Relaxed structures from a DFT study of CNH2 adsorbed on Si-terminated Mo3Si(110)

They can include metastable forms and reference structures, such as a clean host or a free molecule. Learned potentials proposed many of the starting structures, and made any amorphous part.

A slab (CH2Mo48NSi24), relaxed in rev-vdW-DF2 with the first 32 atoms held:
76
Lattice="11.9807 0 0 -3.9936 11.2955 0 0 0 22.5" pbc="T T F"
Si 5.99 0 6
Si 9.984 1.412 6
Si 1.997 2.824 6
Si 5.99 4.236 6
Si -1.997 5.648 6
Si 1.997 7.06 6
Si 5.99 8.472 6
Si -1.997 9.884 6
Mo 0.499 0.706 6.865
Mo 3.494 0.706 6.865
Mo -0.499 3.53 6.865
Mo 8.486 3.53 6.865
Mo 4.493 6.354 6.865
Mo 7.488 6.354 6.865
Mo 0.499 9.178 6.865
Mo 3.494 9.178 6.865
Mo 7.987 0.706 7.729
Mo 5.99 2.118 7.729
Mo 3.994 3.53 7.729
Mo 1.997 4.942 7.729
Mo 0 6.354 7.729
Mo -1.997 7.766 7.729
Mo 7.987 9.178 7.729
Mo 5.99 10.589 7.729
Mo 1.498 2.118 8.594
Mo 10.483 2.118 8.594
Mo 6.489 4.942 8.594
Mo 9.485 4.942 8.594
Mo 2.496 7.766 8.594
Mo 5.491 7.766 8.594
Mo -1.498 10.589 8.594
Mo 1.498 10.589 8.594
Si 0.016 0.013 9.443
Si 3.979 1.399 9.442
Si 7.993 2.829 9.431
Si -0.009 4.228 9.444
Si 3.996 5.66 9.435
Si 7.981 7.044 9.439
Si 0.002 8.47 9.45
Si 3.982 9.88 9.423
Mo 9.425 0.621 10.315
Mo 6.546 0.792 10.321
Mo 5.426 3.444 10.318
Mo 2.531 3.627 10.318
Mo 1.421 6.286 10.319
Mo -1.438 6.418 10.334
Mo -2.522 9.082 10.321
Mo 6.557 9.269 10.312
Mo 9.973 3.519 11.146
Mo 7.949 4.911 11.148
Mo 4.009 7.794 11.126
Mo 1.999 0.709 11.171
Mo -0.004 2.119 11.175
Mo 5.982 6.354 11.151
Mo 1.989 9.192 11.162
Mo -0.003 10.598 11.18
Mo 4.428 2.057 12.109
Mo 7.527 2.189 12.105
Mo 3.547 5.022 12.09
Mo 8.402 7.699 12.071
Mo 4.447 10.529 12.1
Mo 7.534 10.648 12.11
Mo 0.398 4.886 12.215
Mo -0.388 7.832 12.249
Si 2.06 7.015 12.646
Si 6.033 0.075 12.692
Si 9.936 1.35 12.687
Si 2.022 2.909 12.708
Si 5.919 4.166 12.694
Si 9.855 5.668 12.709
Si 6.023 8.54 12.685
Si -2.05 9.794 12.7
C -0.55 5.971 13.665
N -0.409 7.148 14.435
H 0.473 7.25 14.95
H -1.225 7.446 14.978

A slab (CH2Mo48NSi24), relaxed in rev-vdW-DF2 with the first 32 atoms held:
76
Lattice="11.9807 0 0 -3.9936 11.2955 0 0 0 22.5" pbc="T T F"
Si 5.99 0 6
Si 9.984 1.412 6
Si 1.997 2.824 6
Si 5.99 4.236 6
Si -1.997 5.648 6
Si 1.997 7.06 6
Si 5.99 8.472 6
Si -1.997 9.884 6
Mo 0.499 0.706 6.865
Mo 3.494 0.706 6.865
Mo -0.499 3.53 6.865
Mo 8.486 3.53 6.865
Mo 4.493 6.354 6.865
Mo 7.488 6.354 6.865
Mo 0.499 9.178 6.865
Mo 3.494 9.178 6.865
Mo 7.987 0.706 7.729
Mo 5.99 2.118 7.729
Mo 3.994 3.53 7.729
Mo 1.997 4.942 7.729
Mo 0 6.354 7.729
Mo -1.997 7.766 7.729
Mo 7.987 9.178 7.729
Mo 5.99 10.589 7.729
Mo 1.498 2.118 8.594
Mo 10.483 2.118 8.594
Mo 6.489 4.942 8.594
Mo 9.485 4.942 8.594
Mo 2.496 7.766 8.594
Mo 5.491 7.766 8.594
Mo -1.498 10.589 8.594
Mo 1.498 10.589 8.594
Si 0.002 0.008 9.428
Si 3.979 1.404 9.437
Si 7.993 2.842 9.44
Si -0.002 4.233 9.441
Si 3.998 5.66 9.433
Si 7.978 7.039 9.446
Si 0.011 8.475 9.435
Si 3.993 9.873 9.422
Mo 9.425 0.622 10.315
Mo 6.551 0.802 10.313
Mo 5.407 3.473 10.315
Mo 2.531 3.629 10.341
Mo 1.452 6.264 10.337
Mo -1.419 6.418 10.323
Mo -2.558 9.088 10.314
Mo 6.55 9.259 10.319
Mo 1.983 0.656 11.143
Mo 2.015 9.205 11.122
Mo -0.008 2.105 11.154
Mo 9.987 3.529 11.172
Mo 7.978 4.932 11.164
Mo 5.988 6.346 11.182
Mo 4.006 7.764 11.152
Mo 0.005 10.581 11.152
Mo 4.468 2.005 12.06
Mo 7.525 2.192 12.105
Mo 8.448 7.696 12.114
Mo -0.43 7.847 12.091
Mo 4.451 10.524 12.104
Mo 7.535 10.648 12.105
Mo 0.439 4.823 12.209
Mo 3.453 5.044 12.236
Si 6.054 0.052 12.687
Si 9.933 1.343 12.688
Si 2.05 2.684 12.7
Si 5.91 4.168 12.705
Si -1.961 5.721 12.694
Si 1.961 7.133 12.672
Si 6.038 8.533 12.691
Si -2.042 9.793 12.691
C 2.088 4.26 13.65
N 1.005 4.724 14.417
H 1.101 5.635 14.88
H 0.481 4.042 14.973

A slab (CH2Mo48NSi24), relaxed in rev-vdW-DF2 with the first 32 atoms held:
76
Lattice="11.9807 0 0 -3.9936 11.2955 0 0 0 22.5" pbc="T T F"
Si 5.99 0 6
Si 9.984 1.412 6
Si 1.997 2.824 6
Si 5.99 4.236 6
Si -1.997 5.648 6
Si 1.997 7.06 6
Si 5.99 8.472 6
Si -1.997 9.884 6
Mo 0.499 0.706 6.865
Mo 3.494 0.706 6.865
Mo -0.499 3.53 6.865
Mo 8.486 3.53 6.865
Mo 4.493 6.354 6.865
Mo 7.488 6.354 6.865
Mo 0.499 9.178 6.865
Mo 3.494 9.178 6.865
Mo 7.987 0.706 7.729
Mo 5.99 2.118 7.729
Mo 3.994 3.53 7.729
Mo 1.997 4.942 7.729
Mo 0 6.354 7.729
Mo -1.997 7.766 7.729
Mo 7.987 9.178 7.729
Mo 5.99 10.589 7.729
Mo 1.498 2.118 8.594
Mo 10.483 2.118 8.594
Mo 6.489 4.942 8.594
Mo 9.485 4.942 8.594
Mo 2.496 7.766 8.594
Mo 5.491 7.766 8.594
Mo -1.498 10.589 8.594
Mo 1.498 10.589 8.594
Si 0.006 0.012 9.433
Si 3.988 1.392 9.441
Si 7.996 2.833 9.438
Si -0.005 4.225 9.429
Si 3.998 5.659 9.429
Si 7.979 7.05 9.438
Si 0.005 8.491 9.441
Si 3.988 9.872 9.434
Mo 9.43 0.62 10.322
Mo 6.563 0.776 10.323
Mo 5.433 3.437 10.314
Mo 2.559 3.613 10.319
Mo 1.434 6.27 10.319
Mo -1.439 6.446 10.314
Mo -2.569 9.108 10.323
Mo 6.545 9.264 10.322
Mo 9.995 3.555 11.139
Mo 5.98 6.328 11.139
Mo 2.001 0.707 11.173
Mo 0.001 2.116 11.154
Mo 7.987 4.942 11.158
Mo 3.992 7.767 11.154
Mo 1.993 9.177 11.173
Mo 0 10.589 11.171
Mo 4.457 2.044 12.107
Mo 7.543 2.189 12.107
Mo 0.452 4.877 12.103
Mo 3.542 5.007 12.102
Mo 8.432 7.695 12.107
Mo -0.464 7.84 12.107
Mo 4.486 10.475 12.169
Mo 7.494 10.703 12.169
Si 6.058 0.053 12.708
Si 9.928 1.42 12.68
Si 2.044 2.889 12.688
Si 5.944 4.164 12.687
Si -1.951 5.719 12.687
Si 1.949 6.995 12.688
Si 6.046 8.462 12.678
Si -2.065 9.83 12.708
C 5.991 10.584 13.676
N 5.99 10.58 15.026
H 5.138 10.419 15.557
H 6.841 10.74 15.56

A slab (CH2Mo48NSi24), relaxed in rev-vdW-DF2 with the first 32 atoms held:
76
Lattice="11.9807 0 0 -3.9936 11.2955 0 0 0 22.5" pbc="T T F"
Si 5.99 0 6
Si 9.984 1.412 6
Si 1.997 2.824 6
Si 5.99 4.236 6
Si -1.997 5.648 6
Si 1.997 7.06 6
Si 5.99 8.472 6
Si -1.997 9.884 6
Mo 0.499 0.706 6.865
Mo 3.494 0.706 6.865
Mo -0.499 3.53 6.865
Mo 8.486 3.53 6.865
Mo 4.493 6.354 6.865
Mo 7.488 6.354 6.865
Mo 0.499 9.178 6.865
Mo 3.494 9.178 6.865
Mo 7.987 0.706 7.729
Mo 5.99 2.118 7.729
Mo 3.994 3.53 7.729
Mo 1.997 4.942 7.729
Mo 0 6.354 7.729
Mo -1.997 7.766 7.729
Mo 7.987 9.178 7.729
Mo 5.99 10.589 7.729
Mo 1.498 2.118 8.594
Mo 10.483 2.118 8.594
Mo 6.489 4.942 8.594
Mo 9.485 4.942 8.594
Mo 2.496 7.766 8.594
Mo 5.491 7.766 8.594
Mo -1.498 10.589 8.594
Mo 1.498 10.589 8.594
Si 0.009 0.009 9.437
Si 3.984 1.398 9.437
Si 7.992 2.831 9.431
Si -0.015 4.225 9.435
Si 3.999 5.659 9.437
Si 7.982 7.042 9.435
Si 0.007 8.482 9.419
Si 3.983 9.87 9.436
Mo 9.423 0.621 10.319
Mo 6.548 0.788 10.323
Mo 5.432 3.443 10.319
Mo 2.554 3.616 10.321
Mo 1.432 6.283 10.318
Mo -2.541 9.092 10.318
Mo 6.552 9.261 10.321
Mo -1.433 6.445 10.352
Mo 1.997 0.707 11.154
Mo 0 2.11 11.161
Mo 9.975 3.505 11.156
Mo 7.966 4.925 11.156
Mo 5.983 6.351 11.161
Mo 3.995 7.766 11.153
Mo 1.989 9.171 11.167
Mo -0.003 10.581 11.167
Mo 4.444 2.049 12.107
Mo 7.531 2.179 12.107
Mo 0.466 4.853 12.069
Mo 3.537 5.011 12.109
Mo 8.414 7.705 12.069
Mo 4.444 10.521 12.107
Mo 7.539 10.653 12.109
Mo -0.446 7.838 12.214
Si 6.033 0.061 12.691
Si 9.936 1.332 12.691
Si 2.045 2.879 12.694
Si 5.93 4.163 12.692
Si 9.965 5.622 12.681
Si 1.985 7.003 12.693
Si 6.026 8.536 12.694
Si -2.045 9.851 12.693
C -1.158 6.808 13.859
N -1.127 6.832 15.19
H -0.609 7.554 15.686
H -1.607 6.143 15.765

A slab (CH2Mo48NSi24), relaxed in rev-vdW-DF2 with the first 32 atoms held:
76
Lattice="11.9807 0 0 -3.9936 11.2955 0 0 0 22.5" pbc="T T F"
Si 5.99 0 6
Si 9.984 1.412 6
Si 1.997 2.824 6
Si 5.99 4.236 6
Si -1.997 5.648 6
Si 1.997 7.06 6
Si 5.99 8.472 6
Si -1.997 9.884 6
Mo 0.499 0.706 6.865
Mo 3.494 0.706 6.865
Mo -0.499 3.53 6.865
Mo 8.486 3.53 6.865
Mo 4.493 6.354 6.865
Mo 7.488 6.354 6.865
Mo 0.499 9.178 6.865
Mo 3.494 9.178 6.865
Mo 7.987 0.706 7.729
Mo 5.99 2.118 7.729
Mo 3.994 3.53 7.729
Mo 1.997 4.942 7.729
Mo 0 6.354 7.729
Mo -1.997 7.766 7.729
Mo 7.987 9.178 7.729
Mo 5.99 10.589 7.729
Mo 1.498 2.118 8.594
Mo 10.483 2.118 8.594
Mo 6.489 4.942 8.594
Mo 9.485 4.942 8.594
Mo 2.496 7.766 8.594
Mo 5.491 7.766 8.594
Mo -1.498 10.589 8.594
Mo 1.498 10.589 8.594
Si 11.98 -0.001 9.443
Si 3.984 1.401 9.427
Si 7.994 2.839 9.435
Si -0.011 4.226 9.439
Si 3.994 5.657 9.43
Si 7.984 7.051 9.435
Si 0.011 8.482 9.437
Si 3.987 9.865 9.444
Mo 9.421 0.625 10.31
Mo 6.549 0.791 10.316
Mo 5.426 3.439 10.318
Mo 2.551 3.616 10.321
Mo 1.439 6.27 10.32
Mo -1.455 6.446 10.322
Mo -2.541 9.098 10.303
Mo 6.55 9.23 10.364
Mo 5.968 6.33 11.126
Mo 2.005 0.717 11.153
Mo -0.002 2.123 11.158
Mo 9.983 3.531 11.164
Mo 7.978 4.937 11.16
Mo 3.974 7.746 11.169
Mo 1.993 9.179 11.162
Mo 0.004 10.601 11.151
Mo 4.443 2.054 12.101
Mo 7.529 2.183 12.104
Mo 0.438 4.876 12.104
Mo 3.533 5.006 12.112
Mo -0.46 7.847 12.098
Mo 4.436 10.55 12.103
Mo 7.579 10.7 12.059
Mo 8.388 7.638 12.153
Si 6.029 0.066 12.688
Si 9.937 1.347 12.686
Si 2.037 2.893 12.688
Si 5.94 4.178 12.685
Si -1.966 5.716 12.71
Si 1.93 6.994 12.694
Si 5.926 8.532 12.747
Si -2.032 9.813 12.674
C 7.347 8.098 13.883
N 7.45 8.094 15.203
H 8.336 7.857 15.649
H 6.688 8.373 15.819
